Relaxed structures from a DFT study of Pb on Ge's site at the extrinsic stacking fault on (111) in Ge (Fd-3m)

They can include metastable forms, forms that only their symmetry keeps from distorting, and reference structures, such as a clean host or a free molecule. Many lattices were held, and may come from another functional. Learned potentials proposed many of the starting structures, and made any amorphous part.

A periodic cell with the fault and a point defect at one site (167 Ge and 1 Pb atoms), relaxed in r2SCAN:
168
Lattice="12.0491 -6.9566 0 0 13.9131 0 0 0 22.9983" pbc="T T T"
Ge 10.037 -3.476 2.428
Ge 0 -0.001 2.433
Ge 4.017 0 2.44
Ge 8.034 -0.001 2.432
Ge 12.045 0.001 2.428
Ge 2.01 3.476 2.44
Ge 6.024 3.476 2.44
Ge 10.046 3.48 2.428
Ge 4.017 6.956 2.432
Ge 8.038 6.958 2.428
Ge 2.009 10.428 2.428
Ge 6.024 10.428 2.428
Ge 8.034 -4.638 3.25
Ge 12.043 -4.635 3.241
Ge 6.027 -1.169 3.241
Ge 8.042 2.321 3.241
Ge 2.003 5.801 3.241
Ge 6.032 5.801 3.241
Ge 0.001 9.274 3.25
Ge 2.008 12.745 3.241
Ge 10.041 -1.16 3.252
Ge 4.018 2.318 3.273
Ge 10.043 5.797 3.253
Ge 4.017 9.274 3.252
Ge 12.036 -4.636 5.694
Ge 6.029 -1.174 5.693
Ge 10.042 -1.162 5.711
Ge 4.017 2.317 5.74
Ge 8.047 2.32 5.693
Ge 1.999 5.806 5.693
Ge 6.034 5.806 5.693
Ge 10.04 5.795 5.712
Ge 0 9.274 5.708
Ge 4.016 9.275 5.711
Ge 8.033 9.274 5.708
Ge 2.004 12.739 5.693
Ge 4.018 -2.317 6.528
Ge 8.037 -2.324 6.535
Ge 1.982 1.142 6.498
Ge 6.054 1.142 6.498
Ge 10.047 1.157 6.535
Ge 0.003 4.636 6.529
Ge 8.031 4.635 6.529
Ge 12.046 4.633 6.535
Ge 4.018 4.669 6.498
Ge 2.007 8.119 6.535
Ge 6.027 8.12 6.534
Ge 10.037 8.114 6.535
Ge 4.017 -2.314 9.01
Ge 8.054 -2.343 9.017
Ge 1.861 1.073 8.955
Ge 6.175 1.073 8.955
Ge 10.073 1.152 9.017
Ge 0.005 4.634 9.011
Ge 8.028 4.634 9.011
Ge 12.028 4.614 9.017
Ge 4.017 4.809 8.955
Ge 2 8.144 9.017
Ge 6.035 8.145 9.016
Ge 10.012 8.108 9.017
Ge 12.003 -4.644 9.837
Ge 6.051 -1.199 9.837
Ge 10.047 -1.164 9.837
Pb 4.017 2.318 9.84
Ge 8.08 2.313 9.837
Ge 1.988 5.838 9.837
Ge 6.044 5.839 9.837
Ge 10.034 5.792 9.838
Ge 0.001 9.274 9.845
Ge 4.016 9.281 9.837
Ge 8.033 9.274 9.845
Ge 1.981 12.714 9.837
Ge 8.034 -4.638 12.298
Ge 2.006 -1.157 12.295
Ge 6.029 -1.156 12.295
Ge 10.047 -1.162 12.293
Ge 0.002 2.315 12.295
Ge 8.033 2.315 12.295
Ge 2.013 5.799 12.296
Ge 6.022 5.799 12.296
Ge 10.039 5.795 12.294
Ge 0.001 9.275 12.298
Ge 4.017 9.28 12.293
Ge 4.019 2.319 12.475
Ge 6.025 -3.476 13.119
Ge 10.043 -3.481 13.119
Ge 8.038 -0.003 13.12
Ge 10.04 3.476 13.119
Ge 0.003 6.955 13.119
Ge 4.017 6.961 13.12
Ge 8.031 6.955 13.119
Ge 12.046 6.954 13.121
Ge 2.007 10.437 13.119
Ge 4.017 -0.026 13.16
Ge 1.987 3.491 13.16
Ge 6.048 3.491 13.161
Ge 6.025 -3.48 15.6
Ge 10.04 -3.478 15.6
Ge 0.001 0.001 15.603
Ge 4.017 -0.019 15.63
Ge 8.032 0 15.602
Ge 1.992 3.488 15.63
Ge 6.042 3.488 15.631
Ge 10.042 3.479 15.6
Ge -0.001 6.957 15.6
Ge 4.017 6.955 15.602
Ge 8.034 6.956 15.6
Ge 2.009 10.434 15.6
Ge 8.034 -4.638 16.421
Ge 12.041 -4.64 16.436
Ge 6.032 -1.166 16.435
Ge 10.041 -1.159 16.422
Ge 4.017 2.319 16.418
Ge 8.043 2.316 16.435
Ge 2.007 5.807 16.435
Ge 6.028 5.806 16.435
Ge 10.043 5.797 16.423
Ge 0.001 9.276 16.421
Ge 4.018 9.275 16.422
Ge 2.003 12.748 16.435
Ge 8.033 -4.638 18.879
Ge 12.045 -4.641 18.889
Ge 6.029 -1.162 18.889
Ge 10.042 -1.16 18.881
Ge 4.016 2.319 18.877
Ge 8.036 2.316 18.889
Ge 2.008 5.801 18.889
Ge 6.024 5.801 18.889
Ge 10.04 5.796 18.881
Ge 0 9.275 18.879
Ge 4.017 9.276 18.881
Ge 2.004 12.752 18.889
Ge 4.017 -2.318 19.7
Ge 8.036 -2.321 19.7
Ge 2.009 1.16 19.7
Ge 6.024 1.159 19.7
Ge 10.044 1.158 19.7
Ge 0.001 4.637 19.7
Ge 4.017 4.637 19.7
Ge 8.033 4.637 19.7
Ge 12.047 4.636 19.701
Ge 2.009 8.119 19.7
Ge 6.025 8.119 19.7
Ge 10.039 8.114 19.701
Ge 10.041 -5.798 22.156
Ge 4.017 -2.319 22.158
Ge 8.033 -2.32 22.155
Ge 2.009 1.159 22.158
Ge 6.024 1.158 22.158
Ge 10.042 1.158 22.156
Ge 0.001 4.636 22.158
Ge 4.017 4.636 22.158
Ge 8.032 4.636 22.158
Ge 2.008 8.115 22.156
Ge 6.025 8.115 22.156
Ge 0 11.593 22.156
Ge 10.04 -3.478 22.972
Ge 0 -0.001 22.974
Ge 4.017 0.001 22.979
Ge 8.034 -0.001 22.973
Ge 2.01 3.477 22.979
Ge 6.024 3.477 22.979
Ge 10.043 3.478 22.972
Ge 0 6.957 22.972
Ge 4.017 6.956 22.973
Ge 8.035 6.957 22.972
Ge 2.009 10.433 22.972
Ge 6.026 10.433 22.971

A periodic cell with the fault and a point defect at one site (167 Ge and 1 Pb atoms), relaxed in r2SCAN:
168
Lattice="12.0491 -6.9566 0 0 13.9131 0 0 0 22.9983" pbc="T T T"
Ge 6.022 -3.478 2.438
Ge 10.027 -3.471 2.413
Ge 4.018 -0.002 2.431
Ge 8.03 0.001 2.438
Ge 2.008 3.479 2.431
Ge 6.038 3.486 2.413
Ge 10.043 3.479 2.438
Ge 0 6.953 2.438
Ge 4.016 6.953 2.438
Ge 8.035 6.957 2.437
Ge 2.008 10.417 2.413
Ge -0.001 13.912 2.431
Ge 12.031 -4.627 3.221
Ge 4.036 2.329 3.221
Ge 2.009 12.731 3.221
Ge 8.032 -4.636 3.252
Ge 6.023 -1.159 3.258
Ge 10.039 -1.16 3.252
Ge 8.034 2.321 3.252
Ge 2.009 5.795 3.258
Ge 6.028 5.797 3.252
Ge 10.043 5.798 3.257
Ge 0.002 9.272 3.252
Ge 4.015 9.273 3.252
Ge 8.032 -4.638 5.712
Ge 12.027 -4.626 5.669
Ge 6.023 -1.16 5.717
Ge 10.039 -1.162 5.712
Ge 4.038 2.331 5.669
Ge 8.032 2.319 5.711
Ge 2.007 5.795 5.717
Ge 6.025 5.796 5.711
Ge 10.041 5.796 5.717
Ge 0 9.274 5.712
Ge 4.014 9.274 5.712
Ge 2.007 12.727 5.669
Ge 2.008 1.159 6.349
Ge 10.041 -5.795 6.537
Ge 8.032 -2.32 6.538
Ge 12.047 -2.321 6.537
Ge 6.025 1.162 6.537
Ge 10.041 1.158 6.535
Ge 4.019 4.636 6.537
Ge 8.033 4.637 6.538
Ge 2.007 8.115 6.538
Ge 6.024 8.116 6.535
Ge 0.002 11.593 6.537
Ge 4.014 11.592 6.537
Ge 8.025 -2.316 9.019
Ge 12.019 -2.282 9.02
Pb 2.008 1.159 9.008
Ge 6.073 1.167 9.021
Ge 10.041 1.158 9.016
Ge 8.041 4.642 9.019
Ge 12.032 4.592 9.021
Ge 4.047 4.675 9.021
Ge 2.008 8.106 9.019
Ge 6.025 8.115 9.016
Ge 9.993 8.123 9.02
Ge 4.034 11.549 9.021
Ge 6.018 -1.157 9.842
Ge 10.016 -1.14 9.843
Ge 8.063 2.328 9.843
Ge 12.041 2.286 9.843
Ge 2.008 5.789 9.842
Ge 6.048 5.817 9.843
Ge 10.047 5.8 9.842
Ge 4.022 9.243 9.843
Ge 8.001 9.284 9.843
Ge 11.901 -4.554 9.899
Ge 4.162 2.402 9.899
Ge 2.008 12.583 9.899
Ge 8.031 -4.634 12.299
Ge 12.024 -4.622 12.332
Ge 6.029 -1.161 12.298
Ge 10.038 -1.158 12.299
Ge 4.045 2.335 12.332
Ge 8.038 2.323 12.299
Ge 2.01 5.8 12.298
Ge 6.031 5.798 12.299
Ge 10.041 5.796 12.298
Ge 0.003 9.271 12.299
Ge 4.017 9.271 12.299
Ge 2.01 12.723 12.332
Ge 4.02 -0.002 13.115
Ge 8.033 0.004 13.121
Ge 12.046 -0.003 13.121
Ge 2.009 3.48 13.115
Ge 10.046 3.476 13.121
Ge 4.021 6.953 13.121
Ge 8.034 6.961 13.12
Ge 6.021 10.433 13.121
Ge -0.001 13.911 13.115
Ge 10.022 -3.468 13.15
Ge 6.045 3.489 13.151
Ge 2.009 10.412 13.15
Ge 10.03 -3.472 15.622
Ge 0.002 0 15.596
Ge 4.017 0 15.596
Ge 8.032 0.002 15.601
Ge 2.009 3.477 15.596
Ge 6.037 3.485 15.622
Ge 10.045 3.478 15.601
Ge 0 6.953 15.601
Ge 4.019 6.953 15.601
Ge 8.035 6.958 15.6
Ge 2.009 10.421 15.622
Ge 6.022 10.435 15.601
Ge 6.025 -1.158 16.419
Ge 10.04 -1.153 16.431
Ge -0.001 2.32 16.42
Ge 4.02 2.32 16.42
Ge 8.041 2.318 16.431
Ge 12.046 2.313 16.431
Ge 2.01 5.795 16.419
Ge 6.029 5.804 16.431
Ge 10.044 5.798 16.419
Ge 4.022 9.27 16.431
Ge 8.027 9.274 16.43
Ge 2.01 12.751 16.419
Ge 2.008 -1.16 18.878
Ge 6.023 -1.159 18.875
Ge 10.041 -1.156 18.886
Ge 0.001 2.318 18.878
Ge 4.017 2.318 18.878
Ge 8.037 2.317 18.886
Ge 12.047 2.315 18.886
Ge 2.009 5.794 18.875
Ge 6.026 5.8 18.886
Ge 10.043 5.798 18.875
Ge 4.02 9.272 18.886
Ge 8.029 9.274 18.885
Ge 10.042 -5.798 19.695
Ge 4.018 -2.319 19.695
Ge 8.03 -2.317 19.693
Ge 2.01 1.159 19.697
Ge 6.026 1.159 19.695
Ge 10.042 1.159 19.709
Ge 0.001 4.638 19.695
Ge 4.018 4.638 19.695
Ge 8.038 4.64 19.693
Ge 2.009 8.111 19.693
Ge 6.026 8.116 19.709
Ge 0.001 11.594 19.695
Ge 8.026 -2.316 22.149
Ge 8.04 4.641 22.149
Ge 2.008 8.108 22.149
Ge 10.04 -5.798 22.152
Ge 2.009 1.159 22.156
Ge 6.026 1.159 22.152
Ge 10.041 1.159 22.165
Ge 0 4.637 22.153
Ge 4.017 4.638 22.152
Ge 6.025 8.115 22.165
Ge 0 11.593 22.152
Ge 4.016 11.593 22.152
Ge 6.024 -3.477 22.977
Ge 10.034 -3.474 22.958
Ge 4.019 -0.001 22.971
Ge 8.031 0 22.977
Ge 2.009 3.479 22.971
Ge 6.033 3.482 22.958
Ge 10.043 3.48 22.977
Ge 0.002 6.954 22.977
Ge 4.016 6.954 22.977
Ge 8.036 6.957 22.977
Ge 2.009 10.425 22.959
Ge 0 13.912 22.971

A periodic cell with the fault and a point defect at one site (167 Ge and 1 Pb atoms), relaxed in r2SCAN:
168
Lattice="12.0491 -6.9566 0 0 13.9131 0 0 0 22.9983" pbc="T T T"
Ge 10.023 -3.468 2.404
Ge 4.02 -0.002 2.438
Ge 8.032 0.002 2.433
Ge 12.048 -0.003 2.434
Ge 2.009 3.481 2.438
Ge 6.044 3.489 2.403
Ge 10.044 3.477 2.433
Ge 4.019 6.954 2.433
Ge 8.034 6.959 2.434
Ge 12.047 6.954 2.438
Ge 2.009 10.412 2.403
Ge 6.022 10.434 2.433
Ge 12.024 -4.623 3.217
Ge 4.044 2.334 3.218
Ge 2.009 12.722 3.218
Ge 8.03 -4.635 3.251
Ge 6.028 -1.161 3.255
Ge 10.038 -1.158 3.251
Ge 8.037 2.322 3.251
Ge 2.009 5.799 3.255
Ge 6.029 5.798 3.251
Ge 10.04 5.796 3.255
Ge 0.002 9.271 3.251
Ge 4.017 9.271 3.251
Ge 11.901 -4.554 5.655
Ge 6.018 -1.156 5.714
Ge 10.017 -1.14 5.712
Ge 8.063 2.327 5.712
Ge 12.041 2.287 5.712
Ge 4.163 2.403 5.655
Ge 2.008 5.789 5.714
Ge 6.048 5.818 5.712
Ge 10.047 5.8 5.714
Ge 4.023 9.244 5.712
Ge 8.002 9.284 5.711
Ge 2.007 12.583 5.655
Ge 8.026 -2.316 6.537
Ge 12.019 -2.282 6.536
Pb 2.008 1.159 6.547
Ge 6.073 1.167 6.535
Ge 10.041 1.158 6.54
Ge 8.04 4.641 6.537
Ge 12.032 4.592 6.536
Ge 4.047 4.675 6.536
Ge 2.008 8.108 6.536
Ge 6.025 8.116 6.54
Ge 9.993 8.123 6.536
Ge 4.034 11.549 6.535
Ge 10.042 -5.796 9.02
Ge 8.032 -2.319 9.017
Ge 12.048 -2.321 9.02
Ge 6.024 1.162 9.019
Ge 10.041 1.158 9.021
Ge 4.019 4.636 9.019
Ge 8.033 4.638 9.018
Ge 2.008 8.115 9.017
Ge 6.025 8.116 9.021
Ge 0.002 11.593 9.019
Ge 4.015 11.593 9.019
Ge 2.008 1.159 9.206
Ge 8.033 -4.638 9.843
Ge 6.024 -1.16 9.839
Ge 10.04 -1.161 9.843
Ge 8.032 2.319 9.843
Ge 2.008 5.796 9.84
Ge 6.025 5.796 9.843
Ge 10.041 5.796 9.839
Ge 0 9.274 9.843
Ge 4.014 9.274 9.843
Ge 12.027 -4.626 9.885
Ge 4.037 2.331 9.885
Ge 2.007 12.727 9.885
Ge 8.033 -4.635 12.298
Ge 12.032 -4.627 12.328
Ge 6.025 -1.158 12.295
Ge 10.04 -1.16 12.298
Ge 4.037 2.33 12.328
Ge 8.035 2.321 12.298
Ge 2.01 5.796 12.296
Ge 6.029 5.797 12.298
Ge 10.044 5.798 12.295
Ge 0.003 9.273 12.298
Ge 4.016 9.274 12.298
Ge 2.01 12.732 12.328
Ge 6.023 -3.479 13.116
Ge 10.028 -3.471 13.141
Ge 0 -0.001 13.122
Ge 4.018 -0.001 13.122
Ge 8.032 0.002 13.117
Ge 2.009 3.479 13.122
Ge 6.039 3.486 13.141
Ge 10.044 3.477 13.117
Ge -0.001 6.954 13.117
Ge 4.019 6.955 13.117
Ge 8.034 6.958 13.117
Ge 2.009 10.418 13.141
Ge 6.025 -3.479 15.597
Ge 10.035 -3.475 15.614
Ge 0 -0.001 15.6
Ge 4.017 -0.001 15.6
Ge 8.033 0 15.597
Ge 2.009 3.479 15.6
Ge 6.032 3.482 15.614
Ge 10.042 3.478 15.597
Ge 0 6.956 15.597
Ge 4.018 6.956 15.597
Ge 8.033 6.957 15.597
Ge 2.009 10.427 15.614
Ge 2.009 -1.16 16.421
Ge 6.025 -1.159 16.417
Ge 10.042 -1.155 16.425
Ge 0.001 2.319 16.421
Ge 4.018 2.319 16.422
Ge 8.038 2.317 16.425
Ge 12.047 2.316 16.425
Ge 2.01 5.797 16.417
Ge 6.026 5.801 16.425
Ge 10.042 5.797 16.417
Ge 4.021 9.273 16.425
Ge 8.03 9.274 16.425
Ge 2.008 -1.159 18.878
Ge 6.024 -1.159 18.872
Ge 10.042 -1.157 18.881
Ge 0.001 2.318 18.879
Ge 4.017 2.318 18.879
Ge 8.035 2.317 18.881
Ge 12.047 2.317 18.881
Ge 2.009 5.795 18.872
Ge 6.025 5.799 18.881
Ge 10.043 5.798 18.872
Ge 4.02 9.274 18.881
Ge 8.031 9.274 18.881
Ge 10.043 -5.798 19.694
Ge 4.018 -2.318 19.694
Ge 8.03 -2.317 19.688
Ge 2.009 1.159 19.699
Ge 6.025 1.158 19.694
Ge 10.042 1.16 19.703
Ge 0.002 4.638 19.694
Ge 4.016 4.638 19.694
Ge 8.038 4.64 19.688
Ge 2.009 8.112 19.688
Ge 6.026 8.116 19.703
Ge 0 11.595 19.694
Ge 8.024 -2.314 22.143
Ge 8.043 4.643 22.143
Ge 2.009 8.105 22.142
Ge 10.042 -5.797 22.152
Ge 4.016 -2.32 22.151
Ge 2.009 1.159 22.158
Ge 6.025 1.16 22.151
Ge 10.041 1.159 22.159
Ge 0 4.637 22.152
Ge 4.017 4.637 22.152
Ge 6.025 8.115 22.159
Ge 0.001 11.593 22.151
Ge 6.023 -3.477 22.973
Ge 10.03 -3.472 22.952
Ge 0.001 0 22.976
Ge 4.018 0 22.976
Ge 8.031 0.001 22.973
Ge 2.009 3.478 22.976
Ge 6.038 3.485 22.951
Ge 10.044 3.48 22.973
Ge 0.001 6.954 22.973
Ge 4.017 6.954 22.973
Ge 8.037 6.958 22.973
Ge 2.009 10.421 22.951

A periodic cell with the fault and a point defect at one site (167 Ge and 1 Pb atoms), relaxed in r2SCAN:
168
Lattice="12.0491 -6.9566 0 0 13.9131 0 0 0 22.9983" pbc="T T T"
Ge 6.024 -3.477 2.433
Ge 10.043 -3.479 2.434
Ge 4.017 -0.028 2.392
Ge 8.039 -0.003 2.436
Ge 1.986 3.491 2.392
Ge 6.05 3.492 2.393
Ge 10.039 3.478 2.434
Ge 0.003 6.955 2.434
Ge 4.017 6.961 2.435
Ge 8.032 6.955 2.433
Ge 12.046 6.954 2.435
Ge 2.008 10.437 2.433
Ge 4.018 2.318 3.065
Ge 8.033 -4.637 3.25
Ge 2.006 -1.157 3.255
Ge 6.03 -1.157 3.256
Ge 10.047 -1.162 3.259
Ge 0.002 2.315 3.256
Ge 8.034 2.314 3.256
Ge 2.013 5.799 3.256
Ge 6.023 5.799 3.255
Ge 10.038 5.796 3.258
Ge 0.001 9.275 3.25
Ge 4.017 9.28 3.258
Ge 8.034 -4.639 5.708
Ge 12.003 -4.643 5.718
Ge 6.052 -1.198 5.718
Ge 10.047 -1.163 5.719
Pb 4.017 2.319 5.706
Ge 8.08 2.313 5.719
Ge 1.989 5.838 5.718
Ge 6.045 5.84 5.718
Ge 10.034 5.792 5.718
Ge 0.001 9.275 5.708
Ge 4.017 9.282 5.718
Ge 1.981 12.715 5.718
Ge 4.017 -2.313 6.544
Ge 8.054 -2.343 6.538
Ge 10.074 1.153 6.538
Ge 0.006 4.635 6.545
Ge 8.028 4.634 6.545
Ge 12.029 4.614 6.538
Ge 2.001 8.145 6.538
Ge 6.036 8.146 6.538
Ge 10.012 8.108 6.538
Ge 1.863 1.074 6.599
Ge 6.173 1.074 6.6
Ge 4.018 4.808 6.6
Ge 4.017 -2.316 9.026
Ge 8.037 -2.323 9.02
Ge 10.047 1.158 9.02
Ge 0.003 4.637 9.026
Ge 8.032 4.636 9.026
Ge 12.046 4.634 9.02
Ge 2.007 8.12 9.02
Ge 6.027 8.121 9.02
Ge 10.037 8.115 9.02
Ge 1.982 1.144 9.057
Ge 6.054 1.143 9.057
Ge 4.017 4.669 9.057
Ge 8.032 -4.639 9.847
Ge 10.041 -1.161 9.844
Ge 4.017 2.318 9.815
Ge 10.04 5.796 9.843
Ge 0 9.275 9.847
Ge 4.016 9.276 9.843
Ge 12.035 -4.635 9.86
Ge 6.029 -1.174 9.861
Ge 8.047 2.321 9.862
Ge 1.999 5.807 9.861
Ge 6.035 5.807 9.86
Ge 2.004 12.739 9.86
Ge 8.034 -4.637 12.3
Ge 12.043 -4.633 12.309
Ge 6.026 -1.168 12.309
Ge 10.042 -1.159 12.298
Ge 4.018 2.319 12.278
Ge 8.042 2.323 12.309
Ge 2.002 5.802 12.309
Ge 6.033 5.802 12.308
Ge 10.042 5.798 12.297
Ge 0.001 9.276 12.301
Ge 4.018 9.276 12.297
Ge 2.009 12.746 12.308
Ge 10.036 -3.475 13.127
Ge 0 0 13.117
Ge 4.017 0.002 13.114
Ge 8.033 0 13.118
Ge 12.044 0.003 13.127
Ge 2.01 3.478 13.114
Ge 6.024 3.478 13.114
Ge 10.047 3.482 13.127
Ge 4.017 6.957 13.117
Ge 8.039 6.96 13.126
Ge 2.009 10.429 13.126
Ge 6.025 10.429 13.127
Ge 10.038 -3.477 15.603
Ge 0 0 15.594
Ge 4.016 0.002 15.595
Ge 8.032 0 15.595
Ge 12.046 0.001 15.604
Ge 2.009 3.478 15.595
Ge 6.023 3.478 15.595
Ge 10.043 3.48 15.604
Ge 4.016 6.956 15.594
Ge 8.035 6.958 15.603
Ge 2.008 10.432 15.603
Ge 6.024 10.432 15.604
Ge 8.033 -4.637 16.426
Ge 2.009 -1.159 16.416
Ge 6.025 -1.158 16.417
Ge 10.037 -1.157 16.42
Ge 0.001 2.319 16.416
Ge 4.016 2.32 16.42
Ge 8.033 2.319 16.417
Ge 2.009 5.798 16.417
Ge 6.024 5.798 16.416
Ge 10.045 5.8 16.419
Ge 0.001 9.276 16.426
Ge 4.017 9.272 16.419
Ge 8.032 -4.637 18.882
Ge 12.048 -4.638 18.873
Ge 2.007 -1.16 18.873
Ge 6.024 -1.16 18.874
Ge 10.034 -1.156 18.873
Ge 4.016 2.319 18.878
Ge 8.033 2.319 18.874
Ge 2.007 5.798 18.873
Ge 6.024 5.797 18.873
Ge 10.046 5.801 18.873
Ge 0 9.275 18.882
Ge 4.016 9.269 18.872
Ge 10.042 -5.796 19.696
Ge 8.031 -2.317 19.697
Ge 12.042 -2.315 19.679
Ge 2.006 1.159 19.692
Ge 6.026 1.16 19.693
Ge 10.04 1.161 19.697
Ge 4.016 4.64 19.693
Ge 8.039 4.642 19.679
Ge 2.009 8.115 19.696
Ge 6.025 8.115 19.696
Ge 0.001 11.595 19.696
Ge 4.016 11.587 19.679
Ge 12.036 -2.311 22.131
Ge 8.047 4.645 22.131
Ge 4.017 11.579 22.13
Ge 10.042 -5.795 22.155
Ge 8.031 -2.319 22.155
Ge 2.007 1.158 22.15
Ge 6.027 1.158 22.151
Ge 10.041 1.161 22.156
Ge 4.017 4.639 22.15
Ge 2.008 8.114 22.155
Ge 6.026 8.114 22.155
Ge 0.002 11.594 22.155
Ge 4.017 -0.022 22.941
Ge 1.989 3.489 22.942
Ge 6.045 3.49 22.942
Ge 10.042 -3.476 22.972
Ge 0 0 22.974
Ge 8.034 0 22.975
Ge 10.042 3.481 22.972
Ge -0.001 6.956 22.972
Ge 4.017 6.957 22.974
Ge 8.035 6.956 22.971
Ge 2.011 10.434 22.971
Ge 6.024 10.434 22.971

A periodic cell with the fault and a point defect at one site (167 Ge and 1 Pb atoms), relaxed in r2SCAN:
168
Lattice="12.0491 -6.9566 0 0 13.9131 0 0 0 22.9983" pbc="T T T"
Ge 6.032 -3.482 2.438
Ge 10.023 -3.438 2.44
Pb 0.001 0 2.435
Ge 4.064 -0.006 2.441
Ge 8.035 -0.001 2.435
Ge 10.015 3.439 2.44
Ge 2.029 3.52 2.44
Ge 6.019 3.474 2.438
Ge 0.002 6.963 2.438
Ge 4.018 6.956 2.435
Ge 7.988 6.951 2.44
Ge 2.036 10.397 2.441
Ge 8.038 -4.64 3.261
Ge 2.156 -1.244 3.318
Ge 6.056 -1.168 3.258
Ge 10.036 -1.131 3.258
Ge 4.014 2.316 3.261
Ge 8.012 2.297 3.258
Ge 0.002 2.488 3.318
Ge 9.896 5.712 3.318
Ge 2.017 5.827 3.259
Ge 5.998 5.787 3.258
Ge 0.002 9.279 3.261
Ge 4.04 9.254 3.258
Ge 8.031 -4.638 5.719
Ge 6.027 -1.163 5.719
Ge 10.042 -1.157 5.718
Ge 4.019 2.32 5.719
Ge 8.029 2.317 5.719
Ge 2.007 5.8 5.719
Ge 6.022 5.794 5.719
Ge 0 9.271 5.72
Ge 4.02 9.273 5.719
Ge 2.037 -1.177 5.754
Ge 0.001 2.35 5.755
Ge 10.014 5.78 5.755
Ge 10.04 -5.796 6.538
Ge 8.036 -2.318 6.542
Ge 2.012 1.16 6.537
Ge 6.026 1.156 6.542
Ge 10.038 1.16 6.542
Ge 4.014 4.64 6.542
Ge 2.012 8.117 6.542
Ge 6.025 8.112 6.542
Ge 0.002 11.59 6.538
Ge 4.038 -2.331 6.573
Ge 8.014 4.626 6.572
Ge 0.001 4.66 6.572
Ge 10.042 -5.798 9.02
Ge 4.029 -2.326 9.043
Ge 8.036 -2.32 9.022
Ge 2.009 1.159 9.019
Ge 6.023 1.157 9.022
Ge 10.04 1.161 9.022
Ge 4.014 4.637 9.022
Ge 8.022 4.631 9.043
Ge 0 4.65 9.043
Ge 2.009 8.118 9.022
Ge 6.027 8.114 9.022
Ge 0.001 11.593 9.019
Ge 8.033 -4.639 9.843
Ge 2.01 -1.162 9.84
Ge 6.031 -1.159 9.85
Ge 10.036 -1.155 9.849
Ge 0 2.32 9.841
Ge 4.016 2.318 9.842
Ge 8.03 2.312 9.849
Ge 2.012 5.802 9.849
Ge 6.017 5.798 9.849
Ge 10.039 5.795 9.841
Ge -0.001 9.275 9.843
Ge 4.018 9.268 9.85
Ge 8.033 -4.637 12.296
Ge 2.009 -1.159 12.294
Ge 6.029 -1.156 12.3
Ge 10.038 -1.157 12.299
Ge 0.001 2.319 12.294
Ge 4.018 2.319 12.295
Ge 8.034 2.315 12.299
Ge 2.013 5.8 12.299
Ge 6.022 5.8 12.299
Ge 10.042 5.798 12.294
Ge 0.001 9.276 12.296
Ge 4.017 9.272 12.3
Ge 6.023 -3.477 13.112
Ge 10.041 -3.478 13.114
Ge 0 0 13.117
Ge 4.017 -0.001 13.114
Ge 8.033 0 13.127
Ge 2.008 3.479 13.114
Ge 6.027 3.479 13.112
Ge 10.04 3.478 13.115
Ge 0 6.954 13.112
Ge 4.017 6.956 13.127
Ge 8.032 6.956 13.115
Ge 2.009 10.435 13.115
Ge 6.019 -3.475 15.589
Ge 10.04 -3.478 15.593
Ge 0 0 15.596
Ge 4.017 0 15.593
Ge 8.033 0 15.603
Ge 2.009 3.479 15.593
Ge 6.029 3.481 15.588
Ge 10.041 3.477 15.593
Ge 0 6.951 15.588
Ge 4.017 6.957 15.603
Ge 8.032 6.957 15.593
Ge 2.008 10.434 15.594
Ge 8.026 -4.633 16.403
Ge 2.01 -1.16 16.415
Ge 6.024 -1.159 16.419
Ge 10.042 -1.16 16.418
Ge 0.001 2.321 16.414
Ge 4.024 2.323 16.403
Ge 8.034 2.321 16.419
Ge 2.008 5.797 16.419
Ge 6.027 5.797 16.419
Ge 10.04 5.797 16.415
Ge 0.001 9.268 16.403
Ge 4.017 9.277 16.419
Ge 8.02 -4.63 18.854
Ge 2.01 -1.16 18.872
Ge 6.024 -1.159 18.877
Ge 10.041 -1.161 18.876
Ge 0.001 2.32 18.871
Ge 4.03 2.326 18.854
Ge 8.034 2.319 18.876
Ge 2.009 5.796 18.876
Ge 6.026 5.798 18.877
Ge 10.041 5.796 18.872
Ge 0 9.26 18.854
Ge 4.016 9.275 18.877
Ge 10.023 -5.786 19.663
Ge 4.017 -2.319 19.695
Ge 8.033 -2.319 19.692
Ge 2.028 1.17 19.663
Ge 6.026 1.161 19.692
Ge 10.043 1.159 19.692
Ge 0.001 4.638 19.694
Ge 4.019 4.638 19.692
Ge 8.034 4.638 19.695
Ge 2.008 8.115 19.693
Ge 6.025 8.117 19.693
Ge 0.001 11.573 19.663
Ge 10.02 -5.785 22.111
Ge 2.032 1.172 22.112
Ge 0.001 11.568 22.112
Ge 4.022 -2.322 22.154
Ge 8.036 -2.32 22.153
Ge 6.023 1.158 22.153
Ge 10.041 1.161 22.153
Ge 0.001 4.642 22.153
Ge 4.015 4.637 22.153
Ge 8.03 4.635 22.154
Ge 2.009 8.118 22.154
Ge 6.028 8.114 22.153
Ge 0.002 -0.001 22.792
Ge 6.03 -3.481 22.976
Ge 10.046 -3.478 22.974
Ge 4.017 -0.005 22.976
Ge 8.033 0 22.972
Ge 2.006 3.48 22.974
Ge 6.022 3.477 22.976
Ge 10.039 3.481 22.975
Ge 0.001 6.961 22.976
Ge 4.018 6.957 22.973
Ge 8.036 6.953 22.975
Ge 2.013 10.438 22.976
